Relaxed surfaces of SrSe (Fm-3m)

Miller indices refer to the conventional cell with roughly a = 6.3 Å. A slab's termination, or an adsorbate's site, needn't be the most stable one. Unless it was free, the lattice is the bulk crystal's, which may come from another functional.

A (100) slab (5 Se and 5 Sr atoms), relaxed in r2SCAN:
10
Lattice="4.4365 0 0 0 4.4365 0 0 0 27.9483" pbc="T T F"
Se 2.218 2.218 7.683
Sr 0 0 7.776
Se 0 0 10.846
Sr 2.218 2.218 10.824
Sr 0 0 13.974
Se 2.218 2.218 13.974
Se 0 0 17.103
Sr 2.218 2.218 17.124
Sr 0 0 20.172
Se 2.218 2.218 20.265
